Relaxed surfaces of Ga4Al2O9 (C2/m)

Miller indices refer to the conventional cell with roughly a = 36.4 Å, b = 3.0 Å, c = 5.7 Å, beta = 103.9°. A slab's termination, or an adsorbate's site, needn't be the most stable one. Unless it was free, the lattice is the bulk crystal's, which may come from another functional.

A (100) slab (4 Al, 8 Ga and 18 O atoms), relaxed in r2SCAN:
30
Lattice="2.9937 0 0 0 5.7486 0 0 0 29.7518" pbc="T T F"
O 0 3.031 7.046
O 0 5.6 7.022
Ga 1.497 4.319 7.253
Al 0 1.436 7.878
O 1.497 1.422 8.857
O 1.497 4.349 9.142
Ga 0 4.304 10.167
Ga 1.497 1.496 10.844
O 0 2.692 10.991
O 0 0.144 11.1
O 1.497 1.285 12.886
O 1.497 4.537 12.95
Al 0 5.714 13.041
Ga 1.497 2.912 13.805
O 0 0.061 14.885
O 0 2.876 14.867
Ga 1.497 0.025 15.947
Al 0 2.971 16.711
O 1.497 4.148 16.801
O 1.497 1.652 16.865
O 0 2.792 18.652
O 0 0.245 18.76
Ga 1.497 1.441 18.907
Ga 0 4.381 19.584
O 1.497 4.337 20.609
O 1.497 1.515 20.895
Al 0 1.501 21.874
Ga 1.497 4.366 22.498
O 0 3.085 22.73
O 0 5.654 22.706
